Relaxed structures from a DFT study of SiH3Cl adsorbed on hydroxylated α-Al2O3(0001), with 15.3 bridging OH per nm²

They can include metastable forms and reference structures, such as a clean host or a free molecule. Learned potentials proposed many of the starting structures, and made any amorphous part.

The free adsorbate (1 Cl, 3 H and 1 Si atoms), relaxed in r2SCAN+rVV10:
5
pbc="F F F"
Si 0.038 0.107 0.059
H 0.014 1.215 -0.919
H -0.891 0.386 1.173
H 1.408 -0.096 0.572
Cl -0.569 -1.612 -0.885

A slab (49 Al, 1 Cl, 24 H, 84 O and 1 Si atoms), relaxed in r2SCAN+rVV10 with the first 35 atoms held:
159
Lattice="12.5758 0 0 -6.2879 10.891 0 0 0 24" pbc="T T F"
Al 0.001 0 5
Al 8.085 1.556 5
Al 3.594 3.112 5
Al -0.897 4.668 5
Al 7.187 6.224 5
Al 2.696 7.78 5
Al -1.796 9.335 5
O 11.002 0.59 5.137
O 1.299 1.069 5.137
O 3.871 1.453 5.137
O 6.511 2.146 5.137
O 9.383 2.625 5.137
O -0.621 3.009 5.137
O 2.019 3.702 5.137
O 4.892 4.181 5.137
O 7.464 4.565 5.137
O -2.472 5.258 5.137
O 0.401 5.737 5.137
O 2.972 6.121 5.137
O 5.612 6.814 5.137
O -4.091 7.293 5.137
O -1.519 7.677 5.137
O 1.121 8.369 5.137
O 3.994 8.848 5.137
O 6.565 9.233 5.137
O -3.37 9.925 5.137
O -0.498 10.404 5.137
O 2.074 10.789 5.137
Al 5.391 1.038 6.002
Al 0.899 2.594 6.002
Al 8.984 4.149 6.002
Al 4.492 5.705 6.002
Al 0.001 7.261 6.002
Al -4.49 8.817 6.002
Al 3.594 10.373 6.002
Al 2.695 0.519 6.281
Al 10.78 2.075 6.281
Al 6.289 3.631 6.281
Al 1.797 5.187 6.281
Al -2.694 6.742 6.281
Al 5.39 8.298 6.281
Al 0.899 9.854 6.28
O 4.275 0.065 7.283
O 6.788 0.558 7.279
O 9.597 0.933 7.278
O -0.216 1.622 7.279
O 2.298 2.115 7.278
O 5.105 2.488 7.28
O 7.868 3.177 7.28
O 10.382 3.671 7.278
O 0.614 4.045 7.278
O 3.377 4.733 7.28
O 5.891 5.226 7.278
O 8.699 5.601 7.279
O -1.114 6.29 7.28
O 1.399 6.782 7.278
O 4.208 7.156 7.279
O 6.971 7.845 7.281
O -3.092 8.34 7.28
O -0.283 8.713 7.279
O 2.479 9.4 7.28
O 4.993 9.894 7.278
O -4.773 10.268 7.28
Al 0.001 -0.001 8.15
Al -1.794 9.334 8.15
Al 8.086 1.554 8.151
Al 3.593 3.112 8.15
Al -0.898 4.667 8.151
Al 7.187 6.223 8.152
Al 2.697 7.778 8.151
Al 5.387 1.039 8.611
Al 0.895 2.596 8.611
Al 8.98 4.15 8.612
Al 4.489 5.706 8.612
Al -0.001 7.261 8.611
Al -4.494 8.819 8.614
Al 3.591 10.373 8.611
O 8.36 0.12 9.462
O 11.185 0.478 9.466
O 1.11 0.964 9.462
O 3.868 1.67 9.471
O 6.694 2.033 9.466
O 9.196 2.519 9.465
O -0.623 3.233 9.463
O 2.204 3.591 9.463
O 4.705 4.074 9.465
O 7.461 4.789 9.463
O -2.289 5.146 9.466
O 0.213 5.632 9.466
O 2.97 6.343 9.463
O 5.796 6.701 9.468
O 8.298 7.189 9.466
O -1.523 7.9 9.46
O 1.307 8.257 9.464
O 3.808 8.743 9.466
O 6.564 9.456 9.464
O -3.185 9.818 9.479
O -0.687 10.301 9.473
Al 2.685 0.521 10.388
Al 10.78 2.073 10.388
Al 6.291 3.629 10.388
Al 1.797 5.185 10.388
Al -2.696 6.739 10.386
Al 5.391 8.296 10.39
Al 0.905 9.852 10.386
Al 12.55 0.019 10.719
Al 8.064 1.576 10.722
Al 3.573 3.135 10.721
Al -0.922 4.687 10.722
Al 7.163 6.243 10.724
Al 2.675 7.798 10.722
Al -1.811 9.346 10.719
O 6.934 0.443 11.602
H 4.844 0.613 11.606
O 9.603 1.098 11.566
O -0.423 1.542 11.624
O 2.433 2.005 11.587
H 0.326 2.161 11.64
O 5.112 2.652 11.564
O 7.66 3.096 11.627
O -2.049 3.556 11.607
O 0.619 4.213 11.569
O 3.169 4.652 11.628
O 6.036 5.11 11.607
O 8.706 5.769 11.567
O -1.323 6.21 11.625
O 1.548 6.668 11.609
H -0.568 6.822 11.643
O 4.215 7.322 11.568
O 6.762 7.765 11.628
O -2.942 8.227 11.609
O -0.268 8.871 11.554
O 2.272 9.32 11.627
O 5.14 9.779 11.608
O -4.768 10.442 11.571
H 8.413 3.71 11.652
H 3.921 5.267 11.653
H 7.515 8.378 11.655
H 3.024 9.935 11.654
O -2.194 10.88 11.657
H 7.306 0.167 12.443
H -1.667 3.278 12.443
H 6.416 4.831 12.443
H 1.936 6.387 12.441
H -2.559 7.932 12.439
H 5.522 9.501 12.444
H 9.771 1.344 12.475
H 2.727 1.778 12.471
H 5.283 2.892 12.474
H 0.78 4.474 12.475
H 8.875 6.01 12.477
H 4.384 7.569 12.476
H -0.07 9.053 12.471
H -4.64 10.717 12.479
H 5.184 0.892 13.852
H -1.878 9.421 13.888
H 2.76 0.387 13.955
Si -2.151 10.824 14.244
Cl -2.1 10.829 16.331

A slab (49 Al, 1 Cl, 24 H, 84 O and 1 Si atoms), relaxed in r2SCAN+rVV10 with the first 35 atoms held:
159
Lattice="12.5758 0 0 -6.2879 10.891 0 0 0 24" pbc="T T F"
Al 0.001 0 5
Al 8.085 1.556 5
Al 3.594 3.112 5
Al -0.897 4.668 5
Al 7.187 6.224 5
Al 2.696 7.78 5
Al -1.796 9.335 5
O 11.002 0.59 5.137
O 1.299 1.069 5.137
O 3.871 1.453 5.137
O 6.511 2.146 5.137
O 9.383 2.625 5.137
O -0.621 3.009 5.137
O 2.019 3.702 5.137
O 4.892 4.181 5.137
O 7.464 4.565 5.137
O -2.472 5.258 5.137
O 0.401 5.737 5.137
O 2.972 6.121 5.137
O 5.612 6.814 5.137
O -4.091 7.293 5.137
O -1.519 7.677 5.137
O 1.121 8.369 5.137
O 3.994 8.848 5.137
O 6.565 9.233 5.137
O -3.37 9.925 5.137
O -0.498 10.404 5.137
O 2.074 10.789 5.137
Al 5.391 1.038 6.002
Al 0.899 2.594 6.002
Al 8.984 4.149 6.002
Al 4.492 5.705 6.002
Al 0.001 7.261 6.002
Al -4.49 8.817 6.002
Al 3.594 10.373 6.002
Al 2.696 0.519 6.281
Al 10.78 2.075 6.281
Al 6.289 3.631 6.281
Al 1.797 5.187 6.281
Al -2.694 6.743 6.281
Al 5.391 8.299 6.281
Al 0.899 9.854 6.281
O 4.275 0.066 7.28
O 6.789 0.559 7.277
O 9.597 0.933 7.28
O -0.217 1.621 7.281
O 2.297 2.115 7.278
O 5.106 2.489 7.278
O 7.869 3.177 7.28
O 10.382 3.671 7.278
O 0.615 4.045 7.279
O 3.377 4.733 7.28
O 5.891 5.227 7.278
O 8.7 5.601 7.279
O -1.114 6.289 7.28
O 1.399 6.783 7.279
O 4.208 7.157 7.279
O 6.971 7.845 7.28
O -3.092 8.338 7.278
O -0.283 8.712 7.279
O 2.479 9.401 7.281
O 4.992 9.894 7.279
O -4.775 10.268 7.278
Al 8.085 1.555 8.151
Al 3.595 3.11 8.15
Al -0.897 4.667 8.151
Al 7.188 6.222 8.15
Al 2.696 7.778 8.151
Al -1.795 9.334 8.151
Al -6.286 10.89 8.151
Al 5.387 1.038 8.611
Al 0.896 2.594 8.611
Al 8.981 4.149 8.612
Al 4.489 5.706 8.611
Al -0.002 7.263 8.613
Al -4.492 8.817 8.611
Al 3.589 10.374 8.611
O 8.359 0.119 9.467
O 11.185 0.477 9.47
O 1.112 0.965 9.466
O 3.869 1.677 9.463
O 6.695 2.037 9.462
O 9.197 2.519 9.467
O -0.623 3.232 9.464
O 2.203 3.59 9.468
O 4.705 4.077 9.466
O 7.462 4.788 9.464
O -2.288 5.145 9.468
O 0.214 5.633 9.466
O 2.97 6.345 9.462
O 5.798 6.701 9.466
O 8.299 7.188 9.467
O -1.522 7.899 9.463
O 1.306 8.258 9.472
O 3.807 8.745 9.469
O 6.565 9.456 9.462
O -3.187 9.812 9.467
O -0.687 10.297 9.462
Al 2.697 0.517 10.386
Al 10.78 2.073 10.388
Al 6.289 3.628 10.385
Al 1.797 5.186 10.385
Al -2.693 6.741 10.387
Al 5.394 8.297 10.381
Al 0.893 9.853 10.392
Al 12.555 0.021 10.722
Al 8.062 1.574 10.722
Al 3.57 3.132 10.722
Al -0.92 4.688 10.723
Al 7.166 6.242 10.721
Al 2.675 7.8 10.722
Al -1.818 9.354 10.723
O 6.92 0.45 11.584
H 4.826 0.597 11.641
O 9.602 1.097 11.571
O -0.423 1.541 11.63
O 2.447 1.999 11.61
O 5.111 2.659 11.567
O 7.661 3.096 11.629
O -2.044 3.554 11.611
H 8.414 3.71 11.65
O 0.622 4.213 11.568
O 3.17 4.655 11.627
O 6.041 5.111 11.612
H 3.926 5.266 11.643
O 8.706 5.765 11.568
O -1.321 6.209 11.628
O 1.553 6.669 11.613
O 4.221 7.318 11.557
O 6.765 7.764 11.629
O -2.944 8.222 11.611
H 7.52 8.376 11.65
O -0.278 8.879 11.567
O 2.278 9.323 11.638
O 5.147 9.775 11.611
H 3.021 9.952 11.633
O -4.768 10.434 11.568
O -2.219 10.877 11.626
H 0.331 2.156 11.651
H -0.571 6.827 11.652
H 2.846 1.712 12.435
H -1.647 3.269 12.438
H 6.443 4.82 12.433
H 1.955 6.368 12.431
H -2.547 7.941 12.439
H 5.56 9.481 12.426
H 7.204 0.204 12.467
H 9.757 1.368 12.475
H 5.278 2.916 12.473
H 0.787 4.473 12.474
H 8.876 6.024 12.473
H 4.415 7.535 12.467
H -0.114 9.128 12.478
H -4.598 10.695 12.472
H 3.561 10.125 13.997
H 2.684 7.832 14.098
Si 2.66 9.184 14.687
Cl 0.726 9.922 14.677
H 3.027 9.095 16.119

A slab (49 Al, 1 Cl, 24 H, 84 O and 1 Si atoms), relaxed in r2SCAN+rVV10 with the first 35 atoms held:
159
Lattice="12.5758 0 0 -6.2879 10.891 0 0 0 24" pbc="T T F"
Al 0.001 0 5
Al 8.085 1.556 5
Al 3.594 3.112 5
Al -0.897 4.668 5
Al 7.187 6.224 5
Al 2.696 7.78 5
Al -1.796 9.335 5
O 11.002 0.59 5.137
O 1.299 1.069 5.137
O 3.871 1.453 5.137
O 6.511 2.146 5.137
O 9.383 2.625 5.137
O -0.621 3.009 5.137
O 2.019 3.702 5.137
O 4.892 4.181 5.137
O 7.464 4.565 5.137
O -2.472 5.258 5.137
O 0.401 5.737 5.137
O 2.972 6.121 5.137
O 5.612 6.814 5.137
O -4.091 7.293 5.137
O -1.519 7.677 5.137
O 1.121 8.369 5.137
O 3.994 8.848 5.137
O 6.565 9.233 5.137
O -3.37 9.925 5.137
O -0.498 10.404 5.137
O 2.074 10.789 5.137
Al 5.391 1.038 6.002
Al 0.899 2.594 6.002
Al 8.984 4.149 6.002
Al 4.492 5.705 6.002
Al 0.001 7.261 6.002
Al -4.49 8.817 6.002
Al 3.594 10.373 6.002
Al 2.696 0.519 6.281
Al 10.78 2.075 6.28
Al 6.289 3.631 6.281
Al 1.797 5.187 6.28
Al -2.694 6.742 6.281
Al 5.391 8.298 6.281
Al 0.9 9.854 6.28
O 4.275 0.065 7.282
O 6.788 0.558 7.279
O 9.597 0.933 7.278
O -0.216 1.621 7.279
O 2.298 2.115 7.278
O 5.105 2.488 7.28
O 7.868 3.177 7.28
O 10.382 3.671 7.277
O 0.614 4.045 7.278
O 3.377 4.733 7.279
O 5.891 5.227 7.278
O 8.699 5.601 7.279
O -1.114 6.289 7.28
O 1.399 6.782 7.277
O 4.208 7.156 7.279
O 6.971 7.845 7.281
O -3.092 8.341 7.281
O -0.283 8.713 7.279
O 2.479 9.4 7.279
O 4.993 9.894 7.277
O -4.773 10.268 7.281
Al 0.001 -0.001 8.149
Al 3.593 3.112 8.15
Al -1.794 9.334 8.149
Al 8.086 1.554 8.151
Al -0.898 4.666 8.151
Al 7.188 6.223 8.152
Al 2.697 7.777 8.151
Al 5.388 1.039 8.61
Al 0.895 2.595 8.611
Al 8.98 4.149 8.612
Al 4.49 5.706 8.612
Al 0 7.26 8.611
Al -4.493 8.819 8.614
Al 3.591 10.372 8.611
O 8.36 0.12 9.461
O 11.185 0.478 9.465
O 1.11 0.964 9.463
O 3.869 1.67 9.471
O 6.694 2.034 9.467
O 9.196 2.519 9.465
O -0.623 3.232 9.463
O 2.204 3.591 9.462
O 4.706 4.073 9.464
O 7.462 4.789 9.463
O -2.289 5.145 9.466
O 0.214 5.632 9.465
O 2.971 6.343 9.463
O 5.797 6.701 9.467
O 8.299 7.189 9.467
O -1.523 7.9 9.459
O 1.308 8.257 9.463
O 3.809 8.743 9.465
O 6.564 9.456 9.463
O -3.185 9.817 9.482
O -0.688 10.301 9.472
Al 2.686 0.522 10.39
Al 10.779 2.074 10.388
Al 6.291 3.629 10.389
Al 1.798 5.185 10.388
Al -2.694 6.739 10.386
Al 5.391 8.296 10.389
Al 0.905 9.851 10.385
Al 12.549 0.02 10.718
Al 8.063 1.575 10.723
Al 3.573 3.134 10.719
Al -0.921 4.687 10.722
Al 7.164 6.243 10.724
Al 2.675 7.798 10.722
Al -1.81 9.345 10.718
O 6.932 0.443 11.601
H 4.848 0.61 11.61
O 9.603 1.098 11.566
O -0.424 1.541 11.624
O 2.436 2.004 11.589
H 0.327 2.16 11.642
O 5.112 2.652 11.566
O 7.661 3.096 11.627
O -2.048 3.556 11.607
O 0.62 4.212 11.567
O 3.17 4.651 11.627
O 6.038 5.11 11.607
O 8.706 5.77 11.567
O -1.321 6.21 11.624
O 1.548 6.667 11.608
H -0.566 6.821 11.642
O 4.215 7.322 11.567
O 6.763 7.764 11.628
O -2.936 8.226 11.614
O -0.267 8.867 11.552
O 2.272 9.32 11.625
O 5.14 9.779 11.608
O -4.769 10.443 11.569
H 8.414 3.709 11.652
H 3.922 5.266 11.653
H 7.516 8.378 11.656
H 3.024 9.936 11.653
O -2.191 10.879 11.661
H 7.297 0.166 12.445
H -1.666 3.277 12.442
H 6.417 4.831 12.444
H 1.934 6.387 12.441
H -2.547 7.92 12.437
H 5.521 9.501 12.444
H 9.772 1.341 12.476
H 2.764 1.785 12.464
H 5.274 2.9 12.476
H 0.785 4.466 12.475
H 8.874 6.01 12.477
H 4.385 7.568 12.476
H -0.074 9.072 12.466
H -4.65 10.706 12.482
H 3.858 1.327 13.926
H -3.313 9.893 13.854
H -0.858 10.308 13.869
Si -2.204 10.789 14.225
Cl -2.2 10.742 16.313

A slab (49 Al, 1 Cl, 24 H, 84 O and 1 Si atoms), relaxed in r2SCAN+rVV10 with the first 35 atoms held:
159
Lattice="12.5758 0 0 -6.2879 10.891 0 0 0 24" pbc="T T F"
Al 0.001 0 5
Al 8.085 1.556 5
Al 3.594 3.112 5
Al -0.897 4.668 5
Al 7.187 6.224 5
Al 2.696 7.78 5
Al -1.796 9.335 5
O 11.002 0.59 5.137
O 1.299 1.069 5.137
O 3.871 1.453 5.137
O 6.511 2.146 5.137
O 9.383 2.625 5.137
O -0.621 3.009 5.137
O 2.019 3.702 5.137
O 4.892 4.181 5.137
O 7.464 4.565 5.137
O -2.472 5.258 5.137
O 0.401 5.737 5.137
O 2.972 6.121 5.137
O 5.612 6.814 5.137
O -4.091 7.293 5.137
O -1.519 7.677 5.137
O 1.121 8.369 5.137
O 3.994 8.848 5.137
O 6.565 9.233 5.137
O -3.37 9.925 5.137
O -0.498 10.404 5.137
O 2.074 10.789 5.137
Al 5.391 1.038 6.002
Al 0.899 2.594 6.002
Al 8.984 4.149 6.002
Al 4.492 5.705 6.002
Al 0.001 7.261 6.002
Al -4.49 8.817 6.002
Al 3.594 10.373 6.002
Al 2.696 0.519 6.281
Al 10.78 2.075 6.281
Al 6.289 3.631 6.28
Al 1.797 5.187 6.281
Al -2.694 6.742 6.281
Al 5.391 8.299 6.281
Al 0.899 9.854 6.281
O 4.275 0.066 7.28
O 6.788 0.559 7.277
O 9.597 0.932 7.279
O -0.216 1.621 7.281
O 2.297 2.115 7.278
O 5.106 2.489 7.278
O 7.869 3.177 7.279
O 10.382 3.671 7.278
O 0.615 4.045 7.279
O 3.377 4.733 7.28
O 5.891 5.227 7.278
O 8.7 5.601 7.279
O -1.114 6.289 7.281
O 1.399 6.783 7.28
O 4.208 7.157 7.279
O 6.971 7.845 7.28
O -3.091 8.338 7.278
O -0.283 8.712 7.28
O 2.478 9.4 7.281
O 4.992 9.894 7.278
O -4.775 10.268 7.278
Al 8.085 1.555 8.15
Al 3.595 3.11 8.15
Al -0.897 4.667 8.152
Al 7.189 6.222 8.15
Al 2.696 7.778 8.151
Al -1.794 9.335 8.15
Al -6.287 10.89 8.151
Al 5.387 1.038 8.611
Al 0.895 2.594 8.612
Al 8.981 4.149 8.612
Al 4.49 5.706 8.611
Al -0.002 7.263 8.613
Al -4.493 8.817 8.611
Al 3.59 10.375 8.611
O 8.358 0.118 9.463
O 11.186 0.477 9.467
O 1.113 0.964 9.466
O 3.869 1.677 9.463
O 6.695 2.037 9.461
O 9.197 2.519 9.465
O -0.623 3.232 9.465
O 2.203 3.59 9.467
O 4.705 4.077 9.466
O 7.463 4.788 9.463
O -2.288 5.146 9.469
O 0.214 5.633 9.467
O 2.97 6.345 9.461
O 5.798 6.701 9.466
O 8.299 7.188 9.466
O -1.519 7.9 9.467
O 1.303 8.258 9.476
O 3.806 8.745 9.468
O 6.564 9.456 9.462
O -3.187 9.813 9.467
O -0.686 10.298 9.464
Al 2.696 0.518 10.386
Al 10.78 2.072 10.391
Al 6.29 3.629 10.385
Al 1.797 5.186 10.382
Al -2.693 6.74 10.389
Al 5.394 8.297 10.383
Al 0.896 9.856 10.393
Al 12.555 0.021 10.722
Al 8.061 1.575 10.719
Al 3.571 3.132 10.722
Al -0.921 4.686 10.724
Al 7.166 6.243 10.721
Al 2.677 7.8 10.721
Al -1.82 9.355 10.72
O 6.925 0.448 11.588
H 4.824 0.6 11.641
O 9.602 1.094 11.56
O -0.423 1.54 11.629
O 2.446 1.999 11.61
O 5.112 2.657 11.566
O 7.66 3.095 11.627
O -2.048 3.555 11.608
O 0.623 4.213 11.567
O 3.171 4.655 11.627
O 6.041 5.111 11.61
H 3.928 5.266 11.643
O 8.706 5.767 11.568
O -1.321 6.208 11.631
O 1.554 6.667 11.613
O 4.219 7.318 11.561
O 6.763 7.764 11.628
O -2.943 8.223 11.61
O -0.281 8.886 11.583
O 2.28 9.323 11.639
O 5.143 9.777 11.61
H 3.024 9.952 11.635
O -4.768 10.434 11.567
O -2.219 10.878 11.626
H 0.33 2.155 11.652
H 8.416 3.706 11.651
H -0.569 6.823 11.659
H 7.516 8.379 11.651
H 2.845 1.712 12.435
H -1.668 3.266 12.442
H 6.439 4.822 12.434
H 1.965 6.353 12.422
H -2.546 7.94 12.438
H 5.543 9.489 12.434
H 7.265 0.222 12.458
H 9.758 1.306 12.48
H 5.282 2.91 12.473
H 0.788 4.467 12.474
H 8.873 6.023 12.474
H 4.41 7.566 12.465
H -0.147 9.201 12.477
H -4.602 10.695 12.473
H 3.79 8.849 14.035
H 1.457 8.07 14.063
Cl 8.118 0.011 14.679
Si 2.471 8.936 14.691
H 2.618 8.585 16.122
